Relaxed surfaces of MnP4O11 (P21/c)

Miller indices refer to the conventional cell with roughly a = 8.3 Å, b = 12.5 Å, c = 11.4 Å, beta = 131.3°. A slab's termination, or an adsorbate's site, needn't be the most stable one. Unless it was free, the lattice is the bulk crystal's, which may come from another functional.

A (010) slab with O added as an adsorbate (4 Mn, 45 O and 16 P atoms), relaxed in r2SCAN+U with the first 18 atoms held:
65
Lattice="8.2843 0 0 0.7356 8.5733 0 0 0 28.2163" pbc="T T F"
O 3.499 1.206 6.198
O 3.405 3.648 6.918
O 5.193 5.402 6.959
P 3.613 2.037 7.377
P 3.749 4.969 7.61
O 2.703 5.967 7.795
O 4.781 2.021 8.309
O 2.239 2.058 8.259
P 5.965 5.142 8.346
O 7.008 4.127 8.464
O 6.271 6.591 8.826
O 4.555 4.715 9.013
Mn 6.519 2.061 9.438
P 1.701 1.328 9.532
O 8.659 6.851 9.514
O 2.867 8.492 9.576
P 7.302 7.241 9.906
O 6.143 0.066 10.116
O 0.284 1.73 9.741
Mn 2.353 6.586 10.117
O 1.958 4.511 10.537
O 2.596 2.047 10.74
O 5.79 3.157 11.081
O 6.903 6.363 11.233
O 4.351 6.579 11.271
P 2.344 3.416 11.425
P 5.561 6.349 12.048
O 1.679 6.923 12.135
O 3.608 3.695 12.29
P 5.212 3.468 12.404
O 1.221 3.148 12.535
O 5.637 4.986 12.823
O 1.119 0.712 12.905
O 5.756 7.418 13.207
P 1.462 7.759 13.319
O 8.136 7.975 13.452
O 5.441 2.621 13.577
P 1.031 2.071 13.689
P 6.871 7.716 14.311
O 2.368 2.084 14.514
O 8.1 2.284 14.464
O 2.051 7.438 14.635
O 7.141 6.373 15.054
O 5.731 0.24 15.188
Mn 6.084 2.319 15.601
O 2.252 4.366 15.608
O 4.757 5.975 15.706
P 2.73 2.989 15.836
P 6.135 5.613 16.118
O 4.107 2.663 16.223
O 6.621 4.226 16.157
Mn 2.815 6.334 16.273
O 0.176 0.29 16.695
O 1.715 2.312 16.918
O 3.448 8.541 17.286
P 1.548 0.83 17.396
O 8.772 6.01 17.441
O 6.396 6.343 17.508
O 6.601 1.701 17.745
P 7.582 0.655 18.009
O 1.797 6.413 18.012
P 7.664 6.358 18.492
O 7.772 7.976 18.718
O 0.69 1.043 18.756
O 7.513 5.691 19.759

A (010) slab with O added as an adsorbate (4 Mn, 45 O and 16 P atoms, net moment 2 μB), relaxed in r2SCAN+U with the first 18 atoms held:
65
Lattice="8.2843 0 0 0.7356 8.5733 0 0 0 28.2163" pbc="T T F"
O 3.499 1.206 6.198
O 3.405 3.648 6.918
O 5.193 5.402 6.959
P 3.613 2.037 7.377
P 3.749 4.969 7.61
O 2.703 5.967 7.795
O 4.781 2.021 8.309
O 2.239 2.058 8.259
P 5.965 5.142 8.346
O 7.008 4.127 8.464
O 6.271 6.591 8.826
O 4.555 4.715 9.013
Mn 6.519 2.061 9.438
P 1.701 1.328 9.532
O 8.659 6.851 9.514
O 2.867 8.492 9.576
P 7.302 7.241 9.906
O 6.143 0.066 10.116
O 0.284 1.729 9.745
Mn 2.346 6.59 10.147
O 1.927 4.509 10.537
O 2.599 2.048 10.734
O 5.782 3.192 11.083
O 6.904 6.357 11.225
O 4.355 6.603 11.216
P 2.326 3.413 11.419
P 5.548 6.379 12.02
O 1.742 6.885 12.224
O 3.583 3.71 12.282
P 5.189 3.502 12.4
O 1.201 3.113 12.516
O 5.588 5.031 12.822
O 1.132 0.676 12.988
O 5.752 7.494 13.133
P 1.489 7.718 13.405
O 8.164 7.921 13.5
O 5.414 2.659 13.577
P 1.003 2.072 13.698
P 6.84 7.725 14.285
O 8.055 2.319 14.434
O 2.327 2.123 14.538
O 2.079 7.4 14.728
O 6.982 6.342 14.965
O 5.724 0.262 15.155
O 2.283 4.457 15.484
Mn 6.032 2.343 15.601
P 2.717 3.08 15.809
O 4.64 6.167 15.858
P 6.03 5.696 16.148
O 4.072 2.706 16.215
O 6.42 4.277 16.153
Mn 2.663 6.337 16.419
O 8.286 0.599 16.663
O 1.688 2.489 16.927
O 0.757 6.481 17.011
O 2.435 0.015 17.259
P 1.392 1.026 17.377
O 6.566 6.435 17.427
O 6.357 1.722 17.884
O 3.096 5.647 17.927
P 7.452 0.775 18.051
P 8.035 6.414 18.132
O 0.572 1.245 18.749
O 7.892 7.982 18.69
O 8.132 5.507 19.254

A (010) slab with O2H added as an adsorbate (1 H, 4 Mn, 46 O and 16 P atoms, net moment 1 μB), relaxed in r2SCAN+U with the first 18 atoms held:
67
Lattice="8.2843 0 0 0.7356 8.5733 0 0 0 28.2163" pbc="T T F"
O 3.499 1.206 6.198
O 3.405 3.648 6.918
O 5.193 5.402 6.959
P 3.613 2.037 7.377
P 3.749 4.969 7.61
O 2.703 5.967 7.795
O 4.781 2.021 8.309
O 2.239 2.058 8.259
P 5.965 5.142 8.346
O 7.008 4.127 8.464
O 6.271 6.591 8.826
O 4.555 4.715 9.013
Mn 6.519 2.061 9.438
P 1.701 1.328 9.532
O 8.659 6.851 9.514
O 2.867 8.492 9.576
P 7.302 7.241 9.906
O 6.143 0.066 10.116
O 0.285 1.732 9.746
Mn 2.345 6.588 10.149
O 1.937 4.505 10.564
O 2.601 2.044 10.737
O 5.79 3.193 11.083
O 6.9 6.359 11.224
O 4.35 6.598 11.206
P 2.337 3.403 11.436
P 5.541 6.381 12.015
O 1.737 6.87 12.221
O 3.599 3.683 12.302
P 5.209 3.503 12.405
O 1.223 3.1 12.546
O 5.588 5.037 12.819
O 1.171 0.658 12.98
O 5.733 7.497 13.129
P 1.465 7.71 13.393
O 8.139 7.978 13.411
O 5.464 2.673 13.585
P 1.049 2.038 13.715
P 6.852 7.747 14.248
O 2.386 2.083 14.538
O 8.117 2.264 14.484
O 1.967 7.38 14.745
O 7.059 6.361 14.917
O 5.739 0.265 15.142
Mn 6.099 2.352 15.599
O 2.299 4.359 15.627
O 4.694 6.079 15.779
P 2.764 2.976 15.853
O 6.554 4.286 16.132
P 6.099 5.688 16.079
O 4.129 2.615 16.24
Mn 2.72 6.276 16.466
O 8.293 0.459 16.712
O 1.749 2.308 16.946
O 3.178 8.406 17.307
P 1.413 0.864 17.405
O 0.813 6.335 17.382
O 6.557 6.496 17.352
O 6.453 1.773 17.889
P 7.463 0.74 18.086
O 3.235 5.522 18.277
P 7.906 6.399 18.271
O 4.387 4.856 18.491
O 0.614 1.123 18.782
O 7.777 8.005 18.765
H 4.968 5.485 18.968
O 7.652 5.56 19.43

A (010) slab with O2H added as an adsorbate (1 H, 4 Mn, 46 O and 16 P atoms, net moment 1 μB), relaxed in r2SCAN+U with the first 18 atoms held:
67
Lattice="8.2843 0 0 0.7356 8.5733 0 0 0 28.2163" pbc="T T F"
O 3.499 1.206 6.198
O 3.405 3.648 6.918
O 5.193 5.402 6.959
P 3.613 2.037 7.377
P 3.749 4.969 7.61
O 2.703 5.967 7.795
O 4.781 2.021 8.309
O 2.239 2.058 8.259
P 5.965 5.142 8.346
O 7.008 4.127 8.464
O 6.271 6.591 8.826
O 4.555 4.715 9.013
Mn 6.519 2.061 9.438
P 1.701 1.328 9.532
O 8.659 6.851 9.514
O 2.867 8.492 9.576
P 7.302 7.241 9.906
O 6.143 0.066 10.116
O 0.283 1.729 9.742
Mn 2.34 6.59 10.159
O 1.915 4.505 10.593
O 2.588 2.045 10.746
O 5.787 3.176 11.103
O 6.9 6.349 11.214
O 4.353 6.597 11.162
P 2.325 3.399 11.455
P 5.532 6.387 11.987
O 1.799 6.877 12.249
O 3.593 3.674 12.312
P 5.201 3.51 12.417
O 1.223 3.093 12.581
O 5.567 5.052 12.804
O 1.216 0.66 13.025
O 5.727 7.524 13.079
O 8.148 7.998 13.334
P 1.477 7.711 13.413
O 5.464 2.708 13.616
P 1.065 2.037 13.756
P 6.87 7.751 14.179
O 8.13 2.239 14.529
O 2.398 2.124 14.582
O 7.082 6.336 14.793
O 1.895 7.373 14.789
O 5.772 0.251 15.103
Mn 6.108 2.344 15.615
O 4.732 6.061 15.707
O 2.335 4.317 15.85
P 2.776 2.914 15.956
P 6.143 5.698 15.991
O 6.594 4.297 16.125
O 4.137 2.507 16.316
Mn 2.767 6.249 16.592
O 8.254 0.358 16.791
O 1.73 2.204 16.994
O 6.665 6.596 17.181
O 3.148 8.319 17.383
P 1.378 0.772 17.47
O 0.856 6.203 17.722
O 6.45 1.742 17.946
P 7.426 0.681 18.159
P 7.791 6.371 18.316
O 3.989 5.898 18.475
O 4.708 4.8 18.659
O 0.587 1.045 18.849
O 7.701 7.962 18.853
H 5.591 5.107 19.052
O 7.215 5.524 19.367

A (010) slab with O2H added as an adsorbate (1 H, 4 Mn, 46 O and 16 P atoms, net moment 1 μB), relaxed in r2SCAN+U with the first 18 atoms held:
67
Lattice="8.2843 0 0 0.7356 8.5733 0 0 0 28.2163" pbc="T T F"
O 3.499 1.206 6.198
O 3.405 3.648 6.918
O 5.193 5.402 6.959
P 3.613 2.037 7.377
P 3.749 4.969 7.61
O 2.703 5.967 7.795
O 4.781 2.021 8.309
O 2.239 2.058 8.259
P 5.965 5.142 8.346
O 7.008 4.127 8.464
O 6.271 6.591 8.826
O 4.555 4.715 9.013
Mn 6.519 2.061 9.438
P 1.701 1.328 9.532
O 8.659 6.851 9.514
O 2.867 8.492 9.576
P 7.302 7.241 9.906
O 6.143 0.066 10.116
O 0.284 1.73 9.743
Mn 2.342 6.588 10.153
O 1.924 4.505 10.59
O 2.59 2.044 10.746
O 5.791 3.176 11.102
O 6.9 6.351 11.216
O 4.352 6.596 11.17
P 2.33 3.398 11.454
P 5.533 6.386 11.993
O 1.784 6.878 12.236
O 3.597 3.67 12.313
P 5.206 3.507 12.418
O 1.226 3.096 12.578
O 5.571 5.049 12.807
O 1.211 0.662 13.01
O 5.726 7.518 13.089
O 8.144 8.002 13.339
P 1.471 7.716 13.399
O 5.471 2.703 13.615
P 1.069 2.036 13.75
P 6.869 7.748 14.189
O 8.136 2.237 14.526
O 2.405 2.112 14.571
O 7.089 6.335 14.803
O 1.902 7.378 14.772
O 5.771 0.248 15.112
Mn 6.114 2.34 15.617
O 4.749 6.055 15.741
O 2.334 4.315 15.821
P 2.781 2.915 15.941
P 6.161 5.689 16.01
O 6.616 4.287 16.128
O 4.143 2.516 16.307
Mn 2.74 6.257 16.551
O 8.268 0.354 16.792
O 1.737 2.208 16.983
O 6.704 6.577 17.199
O 3.164 8.324 17.374
P 1.394 0.775 17.464
O 0.895 6.201 17.727
O 6.458 1.728 17.95
P 7.444 0.676 18.162
P 7.832 6.364 18.332
O 4.128 5.949 18.517
O 4.779 4.813 18.707
O 0.604 1.051 18.844
O 7.735 7.954 18.864
H 5.647 5.072 19.158
O 7.285 5.517 19.397

A (010) slab (4 Mn, 44 O and 16 P atoms), relaxed in r2SCAN+U with the first 18 atoms held:
64
Lattice="8.2843 0 0 0.7356 8.5733 0 0 0 28.2163" pbc="T T F"
O 3.499 1.206 6.198
O 3.405 3.648 6.918
O 5.193 5.402 6.959
P 3.613 2.037 7.377
P 3.749 4.969 7.61
O 2.703 5.967 7.795
O 4.781 2.021 8.309
O 2.239 2.058 8.259
P 5.965 5.142 8.346
O 7.008 4.127 8.464
O 6.271 6.591 8.826
O 4.555 4.715 9.013
Mn 6.519 2.061 9.438
P 1.701 1.328 9.532
O 8.659 6.851 9.514
O 2.867 8.492 9.576
P 7.302 7.241 9.906
O 6.143 0.066 10.116
O 0.285 1.731 9.744
Mn 2.353 6.585 10.117
O 1.969 4.51 10.536
O 2.6 2.044 10.738
O 5.805 3.176 11.082
O 6.9 6.365 11.233
O 4.349 6.577 11.252
P 2.355 3.414 11.422
P 5.553 6.357 12.041
O 1.683 6.911 12.144
O 3.616 3.685 12.289
P 5.223 3.477 12.406
O 1.23 3.146 12.531
O 5.622 5.001 12.828
O 1.113 0.709 12.892
O 5.737 7.438 13.189
P 1.446 7.758 13.315
O 8.124 7.969 13.431
O 5.463 2.631 13.578
P 1.047 2.065 13.679
P 6.861 7.704 14.3
O 2.396 2.072 14.486
O 8.129 2.287 14.471
O 2.027 7.456 14.64
O 7.104 6.336 14.987
O 5.742 0.229 15.184
Mn 6.134 2.302 15.604
O 2.364 4.346 15.6
P 2.795 2.949 15.811
O 4.789 6.014 15.982
O 6.645 4.208 16.143
O 4.153 2.57 16.206
P 6.206 5.615 16.192
Mn 2.736 6.339 16.283
O 0.045 0.422 16.707
O 1.765 2.297 16.892
O 3.234 8.406 17.256
P 1.456 0.849 17.373
O 1.002 6.305 17.419
O 6.744 6.345 17.467
O 6.481 1.682 17.92
P 7.524 0.682 18.107
P 8.116 6.324 18.348
O 0.686 1.113 18.759
O 7.91 7.938 18.803
O 8.001 5.498 19.531
